Relaxed structures from a DFT study of these cases:
- a Ga vacancy with added H near the interface of amorphous HfO2 on amorphous InGa3Zn2O8
- a Ga vacancy near the interface of amorphous HfO2 on amorphous InGa3Zn2O8

They can include metastable forms and reference structures, such as a clean host or a free molecule. Learned potentials proposed many of the starting structures, and made any amorphous part.

A periodic cell (Ga29Hf40In10O160Zn20, charge +3), relaxed in r2SCAN:
259
Lattice="11 0 0 0 11 0 0 0 25.96" pbc="T T T"
Ga 0.873 4.864 0.2
O 0.592 1.337 0.362
Ga 1.816 9.36 0.537
O 4.301 0.01 0.659
O 4.524 5.752 0.725
O 0.532 8.064 0.826
O 3.458 8.472 0.893
Zn 4.753 1.917 0.982
O 10.266 5.849 0.956
In 9.715 2.458 1.074
O 7.646 9.986 1.327
Zn 7.242 0.866 1.719
O 1.835 5.532 1.681
O 7.182 5.879 1.676
Zn 7.09 7.971 1.756
In 9.799 9.842 1.791
O 1.047 10.387 1.907
Ga 1.383 1.316 2.107
O 6.23 2.628 2.134
Zn 5.713 4.591 2.075
Ga 4.503 9.79 2.079
O 3.143 2.046 2.161
Ga 0.513 6.785 2.278
O 8.995 7.824 2.277
O 9.292 0.868 2.447
O 0.567 3.058 2.367
In 3.467 6.794 2.443
O 8.873 3.725 2.549
Ga 8.897 5.607 2.5
Zn 2.611 3.859 2.674
O 5.246 8.099 2.817
O 5.762 0.095 2.988
O 1.702 7.882 3.158
O 4.233 4.912 3.349
O 3.342 10.164 3.462
Zn 7.562 2.846 3.649
O 10.569 5.817 3.557
Zn 4.003 1.014 3.688
Ga 1.48 9.697 3.703
Ga 0.145 4.081 3.892
O 10.307 9.652 3.922
O 1.155 0.779 4.032
O 8.129 6.084 4.218
In 9.035 7.978 4.44
In 10.065 0.799 4.474
O 1.886 4.278 4.535
Ga 6.722 10.684 4.487
Ga 5.445 7.918 4.672
O 7.088 8.919 4.671
O 3.46 6.939 4.83
O 7.999 1.014 4.927
O 10.223 2.956 5.021
O 6.586 3.562 5.1
Ga 3.438 5.091 5.112
O 3.642 1.919 5.281
Ga 7.184 5.22 5.483
O 1.619 9.423 5.576
O 5.861 6.457 5.672
O 5.881 0.258 6.02
In 1.856 1.185 6.026
Zn 5.033 2.882 6.111
Ga 2.748 8.095 6.054
O 4.561 8.744 6.288
O 9.67 7.951 6.39
O 10.753 0.306 6.505
Zn 0.003 9.3 6.667
Ga 7.471 1.138 6.775
Ga 10.408 3.393 6.796
O 4.036 4.515 6.755
Ga 4.735 10.399 7.139
O 10.532 5.148 7.187
O 7.941 5.218 7.189
Zn 5.619 7.278 7.349
O 3.038 0.056 7.447
O 0.95 2.539 7.377
O 6.26 2.318 7.574
O 9.024 2.339 7.592
Ga 9.14 6.623 7.573
O 1.996 7.535 7.634
O 8.295 10.778 7.806
Ga 9.947 0.615 8.194
Zn 0.806 6.018 8.248
O 7.365 7.583 8.242
In 7.559 3.719 8.559
Ga 4.073 4.676 8.631
O 0.357 9.921 8.669
O 5.769 10.275 8.65
O 4.485 6.764 8.813
Ga 7.461 9.371 8.789
Ga 2.175 10.396 8.934
O 10.243 7.031 9.001
Zn 1.671 2.601 9.076
O 3.658 2.872 9.138
Zn 5.414 1.741 9.19
O 5.827 4.657 9.342
Ga 2.832 7.482 9.331
O 2.366 5.451 9.406
O 3.425 9.252 9.648
Ga 10.677 8.591 9.884
O 9.907 1.027 10.041
O 1.909 0.797 10.072
In 6.247 6.62 10.064
O 8.92 9.294 10.078
O 7.221 2.362 10.155
O 1.348 7.817 10.486
O 6.486 8.725 10.489
Ga 4.951 9.919 10.579
O 4.935 0.766 10.71
O 7.904 5.169 10.658
O 1.088 3.216 10.847
O 10.089 4.759 10.902
Ga 8.31 1.108 10.965
Zn 0.416 0.271 11.139
Ga 1.987 4.794 11.13
In 3.347 1.972 11.23
O 9.154 5.638 11.183
Ga 7.957 9.092 11.647
O 3.577 4.01 11.66
Zn 7.224 3.553 11.784
O 10.962 9.454 11.819
O 5.176 6.61 11.851
O 7.65 10.846 12.167
In 10.477 2.963 12.325
Ga 1.072 7.896 12.352
O 4.812 9.503 12.376
O 8.46 2.185 12.503
O 1.634 5.981 12.454
Ga 4.731 5.04 12.578
O 3.011 0.909 12.937
O 0.141 1.083 12.899
O 7.774 7.948 13.005
Zn 5.815 8.021 13.097
O 6.041 3.915 13.156
O 10.669 7.273 13.451
Zn 10.353 10.249 13.475
Zn 3.541 10.118 13.587
O 1.167 3.442 13.69
O 9.633 4.321 13.725
O 2.345 8.402 13.662
Hf 0.347 5.386 13.978
Hf 7.428 0.851 14.133
Hf 1.759 1.589 14.301
O 4.16 5.336 14.345
Zn 9.022 7.493 14.454
O 8.901 10.66 14.729
Hf 3.297 7.109 14.843
O 5.807 1.941 14.918
O 5.101 7.976 14.907
O 0.502 10.633 14.992
Hf 5.281 3.856 15.204
O 6.164 10.558 15.243
O 8.605 2.144 15.294
O 1.717 5.844 15.371
O 3.076 10.73 15.424
O 3.296 2.587 15.536
O 7.025 4.958 15.622
O 10.029 5.88 15.647
Hf 8.857 4.172 15.696
O 8.067 7.962 16.049
Hf 9.995 0.825 16.116
O 0.735 1.814 16.056
Hf 4.676 0.762 16.262
Hf 6.262 8.857 16.427
Hf 1.4 9.527 16.422
O 2.803 7.951 16.6
O 0.003 8.011 16.758
O 10.99 3.995 16.971
Hf 0.582 6.059 17.064
O 5.251 4.034 17.195
Hf 1.934 2.966 17.253
O 10.357 10.342 17.48
O 5.517 7.263 17.586
O 6.049 1.259 17.674
O 8.436 4.277 17.666
O 4.906 9.882 17.672
Hf 6.789 5.595 17.83
Hf 9.164 8.462 17.764
O 3.537 1.796 17.945
O 9.542 1.755 17.887
O 7.552 9.716 17.921
O 2.162 4.868 18.001
O 2.178 10.184 18.028
Hf 3.719 8.179 18.481
O 8.243 6.844 18.635
O 1.09 1.876 18.747
Hf 5.305 2.837 18.887
Hf 10.082 3.614 18.851
O 10.751 5.765 18.891
O 1.722 7.6 19.041
Hf 6.532 0.027 19.283
Hf 10.166 0.417 19.286
Hf 2.74 0.549 19.457
O 6.132 4.755 19.492
O 10.145 8.455 19.562
O 3.879 6.472 19.652
O 6.992 2.103 19.85
Hf 1.811 5.679 19.922
O 4.713 0.98 20.053
O 3.439 9.482 20.1
O 8.449 10.824 20.14
O 8.87 4.517 20.2
O 0.725 3.98 20.339
O 0.836 10.798 20.261
Hf 9.475 6.477 20.444
O 9.89 2.094 20.456
O 4.178 3.469 20.46
Hf 0.95 8.784 20.573
O 6.214 9.787 20.944
O 2.401 1.647 21.217
Hf 4.761 5.351 21.198
Hf 7.671 3.298 21.318
O 0.417 6.8 21.276
O 8.091 7.689 21.315
Hf 0.584 2.364 21.526
O 2.691 5.631 21.743
Hf 8.163 9.632 21.824
Hf 4.443 9.079 21.892
O 6.654 4.915 22.012
O 5.336 7.203 22.018
O 10.306 9.477 21.963
Hf 4.239 2.057 22.067
O 2.328 8.454 22.135
O 9.15 5.676 22.422
O 6.252 2.182 22.525
O 4.257 10.995 22.541
O 4.258 4.018 22.924
Hf 7.264 6.68 22.936
O 8.722 2.835 22.976
O 0.486 3.519 23.142
Hf 1.654 6.787 23.091
O 0.44 0.97 23.228
O 7.238 8.718 23.495
O 8.701 10.783 23.5
Hf 10.704 10.188 23.77
Hf 9.664 4.415 23.906
O 0.352 8.226 23.982
O 4.307 8.944 24.031
O 3.189 1.748 24.052
Hf 7.106 2.213 24.415
O 3.125 6.385 24.412
O 0.334 5.816 24.527
O 5.82 5.983 24.466
Hf 3.921 10.882 24.566
O 6.073 0.33 24.674
Hf 1.268 2.206 24.664
O 8.527 6.509 24.693
Hf 4.142 4.5 24.821
O 1.913 10.31 24.94
O 8.069 3.893 25.137
Hf 7.508 9.995 25.126
O 5.436 3.024 25.412
Hf 10.2 7.373 25.4
Hf 4.656 7.469 25.351
O 10.689 3.516 25.534
O 2.338 3.84 25.497
O 9.605 9.434 25.528
Zn 7.207 5.469 25.787
O 8.184 1.234 25.906
O 6.339 8.395 25.956

A periodic cell (Ga29Hf40In10O160Zn20, charge +1), relaxed in r2SCAN:
259
Lattice="11 0 0 0 11 0 0 0 25.96" pbc="T T T"
Ga 0.87 4.849 0.197
O 0.609 1.323 0.352
Ga 1.816 9.344 0.54
O 4.505 5.742 0.723
O 4.295 10.995 0.65
O 0.591 7.998 0.783
O 10.267 5.822 0.943
O 3.461 8.465 0.903
Zn 4.761 1.898 0.979
In 9.706 2.455 1.068
O 7.679 9.974 1.322
Zn 7.263 0.864 1.72
O 1.827 5.508 1.689
O 7.172 5.873 1.679
Zn 7.083 7.973 1.767
In 9.775 9.848 1.807
O 1.022 10.361 1.905
Ga 1.383 1.302 2.101
O 6.208 2.633 2.135
Zn 5.703 4.591 2.073
Ga 4.504 9.783 2.086
O 3.14 2.034 2.155
Ga 0.494 6.776 2.272
O 9.056 7.802 2.279
O 0.566 3.04 2.355
O 9.313 0.885 2.456
Ga 8.886 5.606 2.495
In 3.452 6.787 2.451
O 8.88 3.724 2.552
Zn 2.622 3.846 2.682
O 5.231 8.087 2.841
O 5.752 0.078 2.998
O 1.683 7.865 3.166
O 4.228 4.92 3.364
O 3.323 10.168 3.451
Zn 7.534 2.872 3.626
O 10.563 5.799 3.555
Zn 4.015 1.014 3.683
Ga 1.476 9.68 3.71
Ga 0.144 4.069 3.866
O 10.306 9.667 3.948
O 1.164 0.775 4.03
O 8.115 6.097 4.208
In 9.045 7.975 4.432
In 10.073 0.817 4.477
O 1.881 4.263 4.543
Ga 6.726 10.679 4.485
Ga 5.443 7.907 4.693
O 7.093 8.914 4.674
O 8.009 1.004 4.935
O 3.463 6.933 4.856
O 10.238 2.971 5.032
O 6.59 3.584 5.1
Ga 3.425 5.084 5.128
O 3.675 1.945 5.27
Ga 7.196 5.236 5.492
O 1.626 9.4 5.587
O 5.888 6.48 5.729
O 5.902 0.243 6.035
In 1.887 1.215 6.003
Zn 5.046 2.911 6.136
Ga 2.749 8.076 6.092
O 4.563 8.74 6.308
O 9.694 7.943 6.382
O 10.776 0.324 6.507
Zn 10.997 9.32 6.655
Ga 7.493 1.122 6.776
Ga 10.455 3.411 6.8
O 4.039 4.545 6.786
Ga 4.743 10.398 7.147
O 8.012 5.224 7.166
O 10.587 5.141 7.295
O 3.053 0.081 7.43
O 1 2.555 7.363
Zn 5.645 7.311 7.402
O 6.313 2.33 7.562
O 9.079 2.344 7.595
Ga 9.2 6.628 7.591
O 2.024 7.51 7.677
O 8.328 10.79 7.838
Ga 9.989 0.629 8.211
O 7.423 7.585 8.274
Zn 0.828 6.009 8.406
In 7.638 3.724 8.541
O 5.794 10.229 8.639
Ga 4.144 4.761 8.674
O 0.351 9.962 8.679
Ga 7.495 9.377 8.82
O 4.548 6.781 8.888
Ga 2.17 10.446 8.915
Zn 1.731 2.746 9.046
O 10.273 7.09 9.022
O 3.733 2.946 9.126
Zn 5.484 1.79 9.197
O 5.938 4.694 9.317
Ga 2.86 7.498 9.374
O 2.415 5.526 9.544
O 3.423 9.284 9.589
Ga 10.693 8.638 9.928
O 1.927 0.873 10.029
O 9.925 1.079 10.061
In 6.422 6.594 10.093
O 8.932 9.338 10.136
O 7.253 2.419 10.155
O 1.363 7.886 10.542
O 6.495 8.728 10.513
Ga 4.948 9.912 10.546
O 4.943 0.755 10.66
O 8.149 5.192 10.742
O 1.132 3.337 10.786
Ga 8.3 1.139 10.953
In 3.401 2.027 11.148
Zn 0.472 0.389 11.159
Ga 2.028 4.883 11.322
O 10.391 5.125 11.47
O 9.18 5.867 11.564
O 3.64 4.038 11.676
Ga 7.926 9.157 11.687
Zn 7.404 3.683 11.823
O 0.015 9.579 11.824
O 5.38 6.521 11.884
O 7.523 10.915 12.118
In 10.479 3.03 12.227
O 4.62 9.404 12.3
Ga 1.104 8.041 12.405
O 8.522 2.185 12.491
Ga 4.888 4.959 12.584
O 1.92 6.223 12.641
O 3.062 1.065 12.915
O 0.226 1.187 12.941
Zn 5.751 8.041 13.095
O 7.718 8.076 13.082
O 6.127 3.769 13.196
O 1.249 3.704 13.407
O 10.629 7.389 13.394
Zn 3.499 10.232 13.527
Zn 10.377 10.38 13.457
O 9.674 4.153 13.877
Hf 0.178 5.494 13.868
O 2.188 8.588 13.889
Hf 7.361 0.917 14.102
Hf 1.867 1.986 14.188
O 4.226 5.273 14.31
Zn 9.019 7.606 14.464
O 8.831 10.731 14.612
Hf 3.169 6.955 14.668
O 4.963 7.902 14.868
O 5.689 1.876 14.985
O 0.252 10.428 15.149
O 6.166 10.485 15.201
O 8.493 2.132 15.345
Hf 5.298 3.823 15.251
O 1.601 5.76 15.286
O 3.019 10.844 15.336
O 3.183 2.881 15.501
O 9.986 5.943 15.611
O 7.034 4.926 15.686
O 0.7 1.849 15.842
Hf 8.902 4.146 15.774
O 8.05 7.984 16.049
Hf 9.95 0.798 16.072
Hf 1.565 9.418 16.176
Hf 4.7 0.569 16.301
Hf 6.187 8.737 16.357
O 2.755 7.689 16.541
O 10.993 8.065 16.792
O 10.94 4.01 16.943
Hf 0.59 6.125 17.032
Hf 1.87 2.961 17.197
O 5.255 3.976 17.239
O 4.711 9.751 17.422
O 9.914 10.375 17.524
O 5.491 7.174 17.568
O 6.032 1.137 17.717
O 8.412 4.247 17.739
Hf 9.085 8.466 17.782
O 3.505 1.74 17.851
O 9.59 1.825 17.85
Hf 6.772 5.523 17.875
O 2.063 10.136 17.887
O 2.133 4.835 17.966
O 7.322 9.55 18.018
Hf 3.681 8.039 18.417
O 1.065 1.789 18.666
O 8.199 6.795 18.658
Hf 5.272 2.755 18.89
Hf 10.077 3.622 18.862
O 10.739 5.734 18.868
O 1.7 7.531 19.01
Hf 10.171 0.445 19.234
Hf 2.697 0.471 19.358
Hf 6.567 10.989 19.357
O 6.144 4.655 19.552
O 3.862 6.374 19.619
O 10.114 8.385 19.561
O 6.981 2.06 19.851
Hf 1.796 5.624 19.903
O 4.671 0.922 20.015
O 3.475 9.414 19.988
O 8.474 10.794 20.145
O 8.882 4.491 20.247
O 0.825 10.724 20.187
O 0.747 3.916 20.306
O 4.142 3.42 20.448
Hf 9.45 6.458 20.437
O 9.889 2.078 20.452
Hf 0.903 8.727 20.534
O 6.219 9.788 21.007
O 2.37 1.579 21.147
Hf 4.737 5.303 21.209
Hf 7.615 3.299 21.304
O 0.401 6.748 21.263
O 8.071 7.673 21.314
Hf 0.575 2.323 21.525
O 2.669 5.599 21.731
Hf 8.18 9.61 21.849
Hf 4.41 9.044 21.854
Hf 4.199 2.009 22.045
O 6.625 4.901 22.049
O 5.311 7.182 21.987
O 10.317 9.444 21.958
O 2.315 8.425 22.075
O 9.132 5.688 22.441
O 6.214 2.149 22.504
O 4.214 10.956 22.517
O 4.227 3.98 22.914
Hf 7.259 6.673 22.949
O 8.689 2.832 22.953
O 0.471 3.495 23.124
Hf 1.649 6.76 23.075
O 0.448 0.944 23.219
O 7.266 8.695 23.512
O 8.725 10.758 23.508
Hf 10.72 10.158 23.772
Hf 9.647 4.4 23.895
O 3.174 1.711 24.027
O 0.355 8.197 23.963
O 4.288 8.913 24.001
Hf 7.099 2.199 24.401
O 3.117 6.365 24.392
O 0.329 5.789 24.509
O 5.805 5.971 24.466
Hf 3.927 10.849 24.552
O 6.071 0.301 24.656
Hf 1.264 2.193 24.658
O 8.519 6.502 24.709
Hf 4.141 4.49 24.806
O 1.913 10.278 24.933
O 8.052 3.89 25.115
Hf 7.515 9.983 25.159
O 5.424 3.004 25.396
Hf 10.207 7.354 25.397
Hf 4.651 7.462 25.358
O 10.683 3.498 25.521
O 2.335 3.824 25.483
O 9.635 9.412 25.527
Zn 7.203 5.463 25.795
O 8.193 1.246 25.872
O 6.303 8.399 25.948

A periodic cell (Ga29Hf40In10O160Zn20, charge +1), relaxed in r2SCAN:
259
Lattice="11 0 0 0 11 0 0 0 25.96" pbc="T T T"
O 6.38 8.394 0.026
Ga 0.922 4.848 0.242
O 0.726 1.351 0.376
Ga 1.939 9.373 0.606
O 4.448 0.01 0.699
O 4.641 5.764 0.729
O 0.535 8.19 0.949
O 3.577 8.482 0.946
Zn 4.939 1.91 0.977
O 10.402 5.875 1.002
In 9.817 2.471 1.095
O 7.855 9.963 1.313
O 1.964 5.626 1.666
O 7.324 5.878 1.71
Zn 7.456 0.854 1.753
Zn 7.2 8.015 1.788
In 9.938 9.813 1.851
Zn 5.866 4.577 1.996
O 1.248 10.435 1.996
Ga 1.565 1.357 2.075
O 3.312 2.092 2.136
O 6.38 2.669 2.241
Ga 4.688 9.851 2.154
O 0.759 3.156 2.287
Ga 0.69 6.877 2.341
O 9.112 7.802 2.405
O 9.52 0.88 2.463
Zn 2.726 3.921 2.522
In 3.671 6.814 2.463
Ga 9.024 5.71 2.568
O 9.135 3.797 2.683
O 5.423 8.154 2.886
O 6.004 0.116 3.004
O 4.367 4.849 3.241
O 1.934 7.953 3.225
O 10.752 5.904 3.612
O 3.585 10.37 3.55
Zn 4.418 1.251 3.659
Zn 7.686 2.993 3.73
Ga 0.185 4.117 3.787
Ga 1.778 9.821 3.756
O 1.337 0.937 4.019
O 10.41 9.71 4.044
O 8.283 6.09 4.353
In 10.239 0.852 4.511
In 9.136 8.017 4.541
O 1.98 4.18 4.602
Ga 6.912 10.798 4.574
O 3.806 6.8 4.747
Ga 5.671 7.907 4.747
O 7.245 9.028 4.795
O 8.166 1.183 4.889
O 4.094 2.581 5.015
Ga 3.712 4.866 5.006
O 10.463 3.011 5.068
O 7.027 3.617 5.448
In 2.16 2.037 5.601
O 1.797 9.376 5.579
Ga 7.515 5.352 5.825
Ga 2.918 7.986 5.832
O 5.917 0.607 5.902
O 6.17 6.595 5.941
O 4.672 8.85 6.174
Zn 5.329 3.068 6.402
O 10.922 0.473 6.53
O 9.851 7.966 6.471
Zn 0.065 9.445 6.459
Ga 7.639 1.607 6.697
Ga 10.55 3.521 6.832
Ga 4.687 10.605 6.845
O 3.073 0.53 6.945
O 4.023 4.589 6.866
O 1.347 3.033 7.247
O 10.927 5.242 7.276
O 2.241 7.1 7.26
Zn 1.863 5.155 7.394
O 8.304 0 7.535
O 8.29 5.453 7.528
Zn 5.837 7.611 7.515
O 9.209 2.543 7.626
Ga 9.756 6.626 7.714
O 6.556 2.559 7.881
Ga 9.945 0.738 8.085
Ga 2.117 10.633 8.261
O 0.498 9.781 8.427
O 5.559 10.706 8.466
O 7.259 8.204 8.674
Ga 4.427 4.798 8.829
O 3.354 9.327 8.763
Ga 7.286 10.028 8.778
Zn 2.195 2.522 8.855
O 4.733 6.852 8.904
Ga 2.995 7.404 8.93
Zn 5.465 1.571 9.132
In 7.888 4 9.108
O 4.072 2.942 9.241
O 2.614 5.332 9.256
O 10.2 7.356 9.351
O 6.073 4.872 9.594
O 2.29 0.711 9.725
O 10.247 0.9 9.836
Ga 0.412 8.656 9.853
In 6.537 6.936 10.3
O 1.902 7.679 10.345
O 7.708 10.956 10.296
Ga 4.058 10.037 10.36
O 1.519 3.09 10.611
O 8.281 5.61 10.719
O 8.324 2.881 10.789
O 4.895 0.779 10.872
O 5.602 9.109 10.941
Zn 0.825 1.203 10.98
Ga 1.923 4.864 10.967
Ga 8.928 1.198 11.224
In 3.558 2.396 11.367
In 9.812 6.822 11.373
O 8.326 8.521 11.515
Ga 6.407 10.768 11.623
O 3.583 4.441 11.74
O 0.144 8.801 11.717
O 2.968 9.696 11.812
O 0.669 5.815 11.903
Zn 7.889 4.133 12.243
O 6.047 6.694 12.296
Ga 1.988 8.181 12.268
O 10.506 0.873 12.43
O 8.333 9.311 12.55
O 7.576 0.897 12.641
O 2.429 1.306 12.729
Ga 4.855 5.349 12.714
O 3.426 7.028 12.78
Zn 5.242 8.372 12.925
O 6.112 3.937 13.032
Zn 10.333 9.971 13.066
O 5.458 10.449 13.227
Zn 3.499 10.75 13.326
O 9.713 6.913 13.417
O 0.84 3.511 13.482
O 9.2 4.261 13.706
Hf 0.033 5.285 13.825
Hf 0.893 1.7 14.043
O 1.735 8.298 14.219
Hf 6.616 0.694 14.485
O 4.358 5.197 14.571
Zn 8.401 6.553 14.751
Hf 3.297 6.934 14.837
O 5.07 8.011 14.888
O 0.073 10.573 14.851
O 4.87 1.888 14.957
Hf 5.75 3.773 15.098
O 2.887 10.511 15.095
O 8.1 10.572 15.145
O 10.162 2.048 15.161
O 7.432 2.438 15.249
O 1.576 5.696 15.159
O 7.261 5.123 15.612
O 2.094 1.973 15.72
Hf 9.007 3.699 15.728
O 10.016 5.571 15.701
O 5.513 10.496 15.792
Hf 1.424 9.389 16.02
Hf 9.554 0.41 16.093
O 7.949 7.793 16.13
Hf 3.951 0.693 16.381
Hf 6.186 8.719 16.53
O 2.755 7.809 16.655
O 10.97 7.874 16.677
Hf 0.589 5.97 16.942
O 10.939 3.751 17.017
O 5.445 3.911 17.126
Hf 1.753 2.936 17.406
O 10.455 10.188 17.449
O 5.436 7.011 17.465
O 2.516 10.448 17.577
O 5.689 1.029 17.702
O 8.397 4.084 17.667
Hf 9.197 8.328 17.722
O 9.323 1.563 17.798
Hf 6.824 5.482 17.78
O 7.684 9.719 17.848
O 2.16 4.874 17.928
O 3.42 1.974 18.076
O 5.158 9.401 18.272
Hf 3.724 7.939 18.482
O 0.865 1.645 18.635
O 8.242 6.744 18.647
Hf 5.292 2.761 18.832
O 10.728 5.647 18.83
Hf 9.961 3.476 18.854
O 1.694 7.516 19.06
Hf 10.109 0.286 19.193
Hf 6.441 10.839 19.243
Hf 2.678 0.404 19.426
O 6.158 4.656 19.506
O 10.142 8.348 19.55
O 3.852 6.304 19.645
O 6.938 1.998 19.794
Hf 1.762 5.588 19.894
O 4.614 0.858 20.083
O 3.217 9.396 20.09
O 0.818 10.642 20.129
O 8.413 10.718 20.141
O 0.758 3.814 20.213
O 8.879 4.434 20.255
O 9.856 1.969 20.417
Hf 9.467 6.425 20.407
O 4.213 3.386 20.471
Hf 0.978 8.676 20.582
O 6.183 9.748 21.029
O 2.331 1.584 21.172
Hf 4.761 5.265 21.204
Hf 7.577 3.227 21.267
O 0.412 6.69 21.272
O 8.078 7.65 21.289
Hf 0.526 2.288 21.514
O 2.662 5.526 21.725
Hf 8.156 9.591 21.826
Hf 4.398 9.03 21.881
Hf 4.217 1.975 22.021
O 6.656 4.875 22.026
O 5.311 7.16 21.995
O 10.327 9.401 21.969
O 2.338 8.358 22.17
O 9.158 5.687 22.44
O 6.232 2.124 22.524
O 4.205 10.943 22.552
O 8.724 2.82 22.918
O 4.266 3.966 22.933
Hf 7.289 6.655 22.926
O 0.504 3.488 23.102
Hf 1.691 6.686 23.093
O 0.477 0.927 23.253
O 7.277 8.668 23.517
O 8.739 10.752 23.496
Hf 10.73 10.129 23.752
Hf 9.697 4.393 23.861
O 0.449 8.189 24.02
O 4.368 8.926 24.02
O 3.237 1.722 24.069
Hf 7.185 2.2 24.395
O 3.187 6.351 24.411
O 0.376 5.776 24.538
O 5.88 5.973 24.468
Hf 1.329 2.2 24.649
Hf 4.011 10.865 24.591
O 6.168 0.311 24.686
O 8.601 6.57 24.717
Hf 4.209 4.487 24.805
O 2.041 10.288 25.004
O 8.095 3.94 25.064
Hf 7.586 9.944 25.149
O 5.525 3.028 25.431
Hf 10.287 7.356 25.428
Hf 4.732 7.468 25.353
O 10.73 3.51 25.524
O 2.393 3.84 25.517
O 9.684 9.403 25.492
Zn 7.306 5.526 25.8
O 8.286 1.331 25.92
